Relaxed structures from a DFT study of Mn on Al's site in Al (Fm-3m)

They can include metastable forms and reference structures, such as a clean host or a free molecule. Learned potentials proposed many of the starting structures, and made any amorphous part.

A periodic cell (Al107Mn, net moment 1.5 μB), relaxed in PBEsol:
108
Lattice="0 0 12.0436 12.0436 0 0 0 12.0436 0" pbc="T T T"
Al 6.079 0.003 1.944
Al 9.974 0.004 1.945
Al 8.026 1.952 1.945
Al 8.027 10.099 1.945
Al 2.004 0.003 2.002
Al 4.03 1.992 1.985
Al 12.023 1.993 1.985
Al 2.005 4.02 2.011
Al 6.037 3.999 1.985
Al 10.016 4 1.986
Al 0 6.025 2.011
Al 4.01 6.025 2.011
Al 8.026 6.025 2.001
Al 2.005 8.031 2.011
Al 6.038 8.052 1.984
Al 10.015 8.051 1.985
Al 4.03 10.058 1.985
Al 12.022 10.058 1.986
Al 4.013 0.003 4.01
Al 8.028 0.004 4.035
Al 12.042 0.003 4.011
Al 2.006 2.018 4.013
Al 6.038 1.991 3.992
Al 10.017 1.993 3.993
Al 4.016 4.015 4.008
Al 8.027 4.017 4.01
Al 12.039 4.016 4.008
Al 2.006 6.025 4.013
Al 6.012 6.025 4.012
Al 10.042 6.025 4.013
Al 4.016 8.035 4.007
Al 8.027 8.033 4.01
Al 12.039 8.035 4.008
Al 2.005 10.032 4.013
Al 6.038 10.058 3.993
Al 10.016 10.057 3.993
Al 2.005 0.003 6.019
Al 6.022 0.003 6.019
Al 10.032 0.004 6.019
Al 0 2.019 6.018
Al 4.011 2.018 6.018
Al 8.027 2.008 6.019
Al 2.005 4.02 6.018
Al 6.012 4.019 6.018
Al 10.042 4.02 6.018
Al 0 6.025 6.018
Al 4.011 6.025 6.018
Al 8.027 6.025 6.018
Al 2.005 8.03 6.018
Al 6.012 8.031 6.018
Al 10.042 8.031 6.018
Al -0.001 10.032 6.018
Al 4.01 10.032 6.018
Al 8.027 10.042 6.019
Al 4.013 0.003 8.026
Al 8.027 0.004 8.003
Al 12.041 0.004 8.025
Al 2.006 2.019 8.023
Al 6.038 1.993 8.044
Al 10.017 1.993 8.044
Al 4.016 4.015 8.028
Al 8.027 4.018 8.025
Al 12.039 4.015 8.028
Al 2.005 6.025 8.024
Al 6.012 6.025 8.023
Al 10.042 6.026 8.023
Al 4.016 8.036 8.028
Al 8.027 8.033 8.025
Al 12.038 8.035 8.028
Al 2.005 10.032 8.024
Al 6.038 10.058 8.044
Al 10.016 10.058 8.044
Al 2.003 0.003 10.034
Al 2.006 4.019 10.024
Al 0 6.025 10.024
Al 4.011 6.025 10.024
Al 8.026 6.025 10.035
Al 2.005 8.03 10.024
Al 6.08 0.003 10.093
Al 9.975 0.004 10.093
Al 4.031 1.992 10.05
Al 8.027 1.952 10.092
Al 12.023 1.993 10.05
Al 6.038 3.999 10.05
Al 10.016 4 10.051
Al 6.038 8.051 10.051
Al 10.016 8.051 10.05
Al 4.03 10.058 10.051
Al 8.027 10.099 10.093
Al 12.022 10.057 10.05
Al 0.02 0.003 12.04
Al 3.987 0.003 12.04
Mn 8.026 0.004 12.04
Al 2.004 2.008 12.04
Al 6.079 1.95 12.04
Al 9.975 1.952 12.04
Al 4.013 4.017 12.039
Al 8.026 4.041 12.04
Al 12.041 4.018 12.039
Al 2.005 6.025 12.04
Al 6.021 6.025 12.04
Al 10.032 6.025 12.04
Al 4.013 8.033 12.039
Al 8.026 8.009 12.04
Al 12.041 8.033 12.039
Al 2.004 10.041 12.04
Al 6.079 10.099 12.04
Al 9.974 10.099 12.041

A periodic cell (Al107Mn, net moment 1.8 μB), relaxed in PBEsol:
108
Lattice="0 0 12.0436 12.0436 0 0 0 12.0436 0" pbc="T T T"
Al 0.02 0 0
Al 3.994 0 0
Mn 8.029 0 0
Al 6.087 1.942 0
Al 9.972 1.942 0
Al 2.007 2.01 0
Al 4.021 4.008 0
Al 8.029 4.035 0
Al 12.037 4.008 0
Al 2.007 6.022 0
Al 6.019 6.022 0
Al 10.04 6.022 0
Al 4.021 8.036 0
Al 8.029 8.009 0
Al 12.037 8.036 0
Al 2.007 10.033 0
Al 6.087 10.101 0
Al 9.972 10.101 0
Al 6.087 0 1.942
Al 9.972 0 1.942
Al 8.029 1.942 1.942
Al 8.029 10.101 1.942
Al 2.007 0 2.01
Al 4.037 1.99 1.99
Al 12.021 1.99 1.99
Al 2.007 4.013 2.012
Al 6.04 3.992 1.99
Al 10.019 3.992 1.99
Al 4.016 6.022 2.012
Al 8.029 6.022 2.01
Al 12.042 6.022 2.012
Al 2.007 8.031 2.012
Al 6.04 8.051 1.99
Al 10.019 8.051 1.99
Al 4.037 10.054 1.99
Al 12.021 10.054 1.99
Al 4.021 0 4.008
Al 8.029 0 4.035
Al 12.037 0 4.008
Al 2.007 2.012 4.013
Al 6.04 1.99 3.992
Al 10.019 1.99 3.992
Al 4.024 4.005 4.005
Al 8.029 4.008 4.008
Al 12.034 4.005 4.005
Al 2.007 6.022 4.019
Al 6.018 6.022 4.013
Al 10.041 6.022 4.013
Al 4.024 8.039 4.005
Al 8.029 8.036 4.008
Al 12.034 8.039 4.005
Al 2.007 10.032 4.013
Al 6.04 10.054 3.992
Al 10.019 10.054 3.992
Al 2.007 0 6.022
Al 6.019 0 6.022
Al 10.04 0 6.022
Al 4.016 2.012 6.022
Al 8.029 2.01 6.022
Al 12.042 2.012 6.022
Al 2.007 4.019 6.022
Al 6.018 4.013 6.022
Al 10.041 4.013 6.022
Al 0.004 6.022 6.022
Al 4.01 6.022 6.022
Al 8.029 6.022 6.022
Al 2.007 8.025 6.022
Al 6.018 8.031 6.022
Al 10.041 8.031 6.022
Al 4.016 10.032 6.022
Al 8.029 10.033 6.022
Al 12.042 10.032 6.022
Al 4.021 0 8.036
Al 8.029 0 8.009
Al 12.037 0 8.036
Al 2.007 2.012 8.031
Al 4.024 4.005 8.039
Al 8.029 4.008 8.036
Al 12.034 4.005 8.039
Al 2.007 6.022 8.025
Al 6.018 6.022 8.031
Al 10.041 6.022 8.031
Al 4.024 8.039 8.039
Al 8.029 8.036 8.036
Al 12.034 8.039 8.039
Al 2.007 10.032 8.031
Al 6.04 1.99 8.051
Al 10.019 1.99 8.051
Al 6.04 10.054 8.051
Al 10.019 10.054 8.051
Al 2.007 0 10.033
Al 2.007 4.013 10.032
Al 4.016 6.022 10.032
Al 8.029 6.022 10.033
Al 12.042 6.022 10.032
Al 2.007 8.031 10.032
Al 6.087 0 10.101
Al 9.972 0 10.101
Al 8.029 1.942 10.101
Al 4.037 1.99 10.054
Al 12.021 1.99 10.054
Al 6.04 3.992 10.054
Al 10.019 3.992 10.054
Al 6.04 8.051 10.054
Al 10.019 8.051 10.054
Al 4.037 10.054 10.054
Al 8.029 10.101 10.101
Al 12.021 10.054 10.054

A periodic cell (Al107Mn, net moment 3.2 μB), relaxed in r2SCAN:
108
Lattice="0 0 11.9832 11.9832 0 0 0 11.9832 0" pbc="T T T"
Al 0.014 0 0
Al 3.981 0 0
Mn 7.989 0 0
Al 1.997 1.999 0
Al 6.022 1.967 0
Al 9.955 1.967 0
Al 3.997 3.992 0
Al 7.989 4.008 0
Al 11.98 3.992 0
Al 1.997 5.992 0
Al 5.989 5.992 0
Al 9.988 5.992 0
Al 3.997 7.991 0
Al 7.989 7.975 0
Al 11.98 7.991 0
Al 1.997 9.984 0
Al 6.022 10.017 0
Al 9.955 10.017 0
Al 1.997 0 1.999
Al 6.022 0 1.967
Al 9.955 0 1.967
Al 4.004 1.988 1.988
Al 7.989 1.967 1.967
Al 11.973 1.988 1.988
Al 1.997 3.994 1.999
Al 6 3.985 1.988
Al 9.977 3.985 1.988
Al 0 5.992 1.999
Al 3.995 5.992 1.999
Al 7.989 5.992 1.999
Al 1.997 7.989 1.999
Al 6 7.999 1.988
Al 9.977 7.999 1.988
Al 4.004 9.995 1.988
Al 7.989 10.017 1.967
Al 11.973 9.995 1.988
Al 3.997 0 3.992
Al 7.989 0 4.008
Al 11.98 0 3.992
Al 1.997 1.999 3.994
Al 6 1.988 3.985
Al 9.977 1.988 3.985
Al 3.999 3.989 3.989
Al 7.989 3.992 3.992
Al 11.978 3.989 3.989
Al 1.997 5.992 3.996
Al 5.989 5.992 3.994
Al 9.988 5.992 3.994
Al 3.999 7.994 3.989
Al 7.989 7.991 3.992
Al 11.978 7.994 3.989
Al 1.997 9.984 3.994
Al 6 9.995 3.985
Al 9.977 9.995 3.985
Al 1.997 0 5.992
Al 5.989 0 5.992
Al 9.988 0 5.992
Al 0 1.999 5.992
Al 3.995 1.999 5.992
Al 7.989 1.999 5.992
Al 1.997 3.996 5.992
Al 5.989 3.994 5.992
Al 9.988 3.994 5.992
Al 0.001 5.992 5.992
Al 3.993 5.992 5.992
Al 7.989 5.992 5.992
Al 1.997 7.988 5.992
Al 5.989 7.989 5.992
Al 9.988 7.989 5.992
Al 0 9.984 5.992
Al 3.995 9.984 5.992
Al 7.989 9.984 5.992
Al 3.997 0 7.991
Al 7.989 0 7.975
Al 11.98 0 7.991
Al 1.997 1.999 7.989
Al 6 1.988 7.999
Al 9.977 1.988 7.999
Al 3.999 3.989 7.994
Al 7.989 3.992 7.991
Al 11.978 3.989 7.994
Al 1.997 5.992 7.988
Al 5.989 5.992 7.989
Al 9.988 5.992 7.989
Al 3.999 7.994 7.994
Al 7.989 7.991 7.991
Al 11.978 7.994 7.994
Al 1.997 9.984 7.989
Al 6 9.995 7.999
Al 9.977 9.995 7.999
Al 1.997 0 9.984
Al 6.022 0 10.017
Al 9.955 0 10.017
Al 4.004 1.988 9.995
Al 7.989 1.967 10.017
Al 11.973 1.988 9.995
Al 1.997 3.994 9.984
Al 6 3.985 9.995
Al 9.977 3.985 9.995
Al 0 5.992 9.984
Al 3.995 5.992 9.984
Al 7.989 5.992 9.984
Al 1.997 7.989 9.984
Al 6 7.999 9.995
Al 9.977 7.999 9.995
Al 4.004 9.995 9.995
Al 7.989 10.017 10.017
Al 11.973 9.995 9.995

A periodic cell (Al107Mn, net moment 2.5 μB), relaxed in RPBE:
108
Lattice="0 0 12.1963 12.1963 0 0 0 12.1963 0" pbc="T T T"
Al 0.018 0 0
Al 4.048 0 0
Mn 8.131 0 0
Al 2.033 2.035 0
Al 6.146 1.985 0
Al 10.116 1.985 0
Al 4.07 4.061 0
Al 8.131 4.083 0
Al 12.192 4.061 0
Al 2.033 6.098 0
Al 6.095 6.098 0
Al 10.166 6.098 0
Al 4.07 8.136 0
Al 8.131 8.113 0
Al 12.192 8.136 0
Al 2.033 10.161 0
Al 6.146 10.211 0
Al 10.116 10.211 0
Al 2.033 0 2.035
Al 6.146 0 1.985
Al 10.116 0 1.985
Al 4.082 2.019 2.019
Al 8.131 1.985 1.985
Al 12.18 2.019 2.019
Al 6.112 4.049 2.019
Al 10.15 4.049 2.019
Al 2.033 4.064 2.037
Al -0.001 6.098 2.037
Al 4.067 6.098 2.037
Al 8.131 6.098 2.035
Al 2.033 8.132 2.037
Al 6.112 8.148 2.019
Al 10.15 8.148 2.019
Al 4.082 10.178 2.019
Al 8.131 10.211 1.985
Al 12.18 10.178 2.019
Al 6.112 2.019 4.049
Al 10.15 2.019 4.049
Al 6.112 10.178 4.049
Al 10.15 10.178 4.049
Al 4.07 0 4.061
Al 8.131 0 4.083
Al 12.192 0 4.061
Al 2.033 2.037 4.064
Al 4.074 4.057 4.057
Al 8.131 4.061 4.061
Al 12.188 4.057 4.057
Al 2.033 6.098 4.069
Al 6.094 6.098 4.064
Al 10.167 6.098 4.064
Al 4.074 8.139 4.057
Al 8.131 8.136 4.061
Al 12.188 8.139 4.057
Al 2.033 10.16 4.064
Al 2.033 0 6.098
Al 6.095 0 6.098
Al 10.166 0 6.098
Al -0.001 2.037 6.098
Al 4.067 2.037 6.098
Al 8.131 2.035 6.098
Al 2.033 4.069 6.098
Al 6.094 4.064 6.098
Al 10.167 4.064 6.098
Al 0.003 6.098 6.098
Al 4.062 6.098 6.098
Al 8.131 6.098 6.098
Al 2.033 8.128 6.098
Al 6.094 8.132 6.098
Al 10.167 8.132 6.098
Al -0.001 10.16 6.098
Al 4.067 10.16 6.098
Al 8.131 10.161 6.098
Al 4.07 0 8.136
Al 8.131 0 8.113
Al 12.192 0 8.136
Al 2.033 2.037 8.132
Al 6.112 2.019 8.148
Al 10.15 2.019 8.148
Al 4.074 4.057 8.139
Al 8.131 4.061 8.136
Al 12.188 4.057 8.139
Al 2.033 6.098 8.128
Al 6.094 6.098 8.132
Al 10.167 6.098 8.132
Al 4.074 8.139 8.139
Al 8.131 8.136 8.136
Al 12.188 8.139 8.139
Al 2.033 10.16 8.132
Al 6.112 10.178 8.148
Al 10.15 10.178 8.148
Al 2.033 0 10.161
Al 6.146 0 10.211
Al 10.116 0 10.211
Al 4.082 2.019 10.178
Al 8.131 1.985 10.211
Al 12.18 2.019 10.178
Al 6.112 4.049 10.178
Al 10.15 4.049 10.178
Al 2.033 4.064 10.16
Al -0.001 6.098 10.16
Al 4.067 6.098 10.16
Al 8.131 6.098 10.161
Al 2.033 8.132 10.16
Al 6.112 8.148 10.178
Al 10.15 8.148 10.178
Al 4.082 10.178 10.178
Al 8.131 10.211 10.211
Al 12.18 10.178 10.178
